Relaxed surfaces of Co3Ga (P63/mmc)

Miller indices refer to the conventional cell with roughly a = 5.1 Å, c = 4.1 Å. A slab's termination, or an adsorbate's site, needn't be the most stable one. Unless it was free, the lattice is the bulk crystal's, which may come from another functional.

A (10-10) slab (18 Co and 6 Ga atoms, net moment 30.4 μB), relaxed in r2SCAN:
24
Lattice="4.1474 0 0 0 5.0354 0 0 0 25.6487" pbc="T T F"
Ga 1.037 2.518 6.928
Co 1.037 0 7.239
Co 3.111 1.227 7.673
Co 3.111 3.809 7.673
Co 1.037 1.302 9.196
Co 1.037 3.734 9.196
Co 3.111 0 9.846
Ga 3.111 2.518 9.911
Ga 1.037 0 11.329
Co 1.037 2.518 11.426
Co 3.111 1.241 12.103
Co 3.111 3.795 12.103
Co 1.037 1.241 13.546
Co 1.037 3.795 13.546
Co 3.111 2.518 14.222
Ga 3.111 0 14.32
Ga 1.037 2.518 15.738
Co 1.037 0 15.803
Co 3.111 1.302 16.453
Co 3.111 3.734 16.453
Co 1.037 1.227 17.975
Co 1.037 3.809 17.975
Co 3.111 0 18.41
Ga 3.111 2.518 18.721

A (0001) slab (18 Co and 6 Ga atoms, net moment 29.9 μB), relaxed in r2SCAN:
24
Lattice="5.0354 0 0 -2.5177 4.3608 0 0 0 24.3884" pbc="T T F"
Ga 0 2.907 6.787
Co 1.221 0.705 7.072
Co 3.815 0.705 7.072
Co 2.518 2.951 7.072
Co 0 1.456 9.074
Ga 2.518 1.454 9.082
Co -1.256 3.633 9.074
Co 1.256 3.633 9.074
Co 1.253 0.723 11.141
Co 3.782 0.723 11.141
Ga 0 2.907 11.146
Co 2.518 2.914 11.141
Co 0 1.447 13.248
Ga 2.518 1.454 13.243
Co -1.265 3.637 13.248
Co 1.265 3.637 13.248
Co 1.261 0.728 15.315
Co 3.774 0.728 15.315
Ga 0 2.907 15.307
Co 2.518 2.904 15.315
Co 0 1.409 17.316
Co -1.297 3.656 17.316
Co 1.297 3.656 17.316
Ga 2.518 1.454 17.602

A (11-20) slab (30 Co and 10 Ga atoms, net moment 50.4 μB), relaxed in r2SCAN:
40
Lattice="4.1474 0 0 0 8.7216 0 0 0 26.5944" pbc="T T F"
Co 1.037 0.637 7.281
Co 3.111 8.085 7.281
Ga 1.037 2.942 8.191
Ga 3.111 5.779 8.191
Co 3.111 1.509 8.257
Co 1.037 7.213 8.257
Co 3.111 3.664 9.432
Co 1.037 5.058 9.432
Co 1.037 0.725 9.583
Co 3.111 7.996 9.583
Ga 3.111 1.481 10.758
Co 1.037 2.928 10.769
Co 3.111 5.794 10.769
Ga 1.037 7.241 10.758
Co 3.111 3.621 11.977
Co 1.037 5.101 11.977
Co 1.037 0.717 12.072
Co 3.111 8.005 12.072
Co 3.111 1.499 13.297
Ga 1.037 2.985 13.297
Ga 3.111 5.737 13.297
Co 1.037 7.223 13.297
Co 1.037 0.717 14.522
Co 3.111 8.005 14.522
Co 3.111 3.621 14.618
Co 1.037 5.101 14.618
Ga 3.111 1.481 15.837
Co 1.037 2.928 15.825
Co 3.111 5.794 15.825
Ga 1.037 7.241 15.837
Co 1.037 0.725 17.011
Co 3.111 7.996 17.011
Co 3.111 3.664 17.163
Co 1.037 5.058 17.163
Co 3.111 1.509 18.337
Co 1.037 7.213 18.337
Ga 1.037 2.942 18.404
Ga 3.111 5.779 18.404
Co 1.037 0.637 19.314
Co 3.111 8.085 19.314

A (21-30) slab (42 Co and 14 Ga atoms, net moment 71 μB), relaxed in r2SCAN:
56
Lattice="4.1474 0 0 0 13.3224 0 0 0 26.641" pbc="T T F"
Co 1.037 0.458 7.346
Co 3.111 12.531 7.541
Ga 1.037 2.9 7.796
Co 3.111 1.513 8.119
Co 1.037 11.824 8.669
Ga 3.111 10.409 8.839
Co 3.111 3.848 8.888
Co 1.037 5.132 8.891
Ga 1.037 7.573 9.315
Co 1.037 0.96 9.585
Co 3.111 6.132 9.698
Co 3.111 12.88 9.811
Co 1.037 9.883 10.172
Co 1.037 3.308 10.371
Co 3.111 8.516 10.437
Ga 3.111 1.931 10.597
Ga 1.037 12.292 11.11
Co 1.037 5.797 11.155
Co 3.111 10.877 11.345
Co 3.111 4.3 11.368
Co 1.037 8.1 11.892
Co 1.037 1.398 12.055
Ga 3.111 6.635 12.226
Co 3.111 13.292 12.212
Co 1.037 10.414 12.703
Ga 1.037 3.913 12.801
Co 3.111 8.975 12.938
Co 3.111 2.454 13.056
Co 1.037 12.772 13.585
Co 1.037 6.251 13.703
Ga 3.111 11.312 13.84
Co 3.111 4.812 13.938
Co 1.037 1.933 14.429
Ga 1.037 8.591 14.415
Co 3.111 0.505 14.586
Co 3.111 7.126 14.749
Co 1.037 4.348 15.296
Co 1.037 10.925 15.273
Ga 3.111 2.933 15.531
Co 3.111 9.428 15.486
Ga 1.037 13.294 16.044
Co 1.037 6.709 16.204
Co 3.111 11.918 16.27
Co 3.111 5.342 16.469
Co 1.037 2.346 16.83
Co 1.037 9.093 16.943
Co 3.111 0.943 17.056
Ga 3.111 7.653 17.326
Ga 1.037 4.816 17.802
Co 3.111 10.094 17.75
Co 1.037 11.377 17.753
Co 3.111 3.401 17.972
Co 1.037 0.391 18.522
Ga 3.111 12.325 18.845
Co 1.037 2.695 19.1
Co 3.111 1.445 19.295
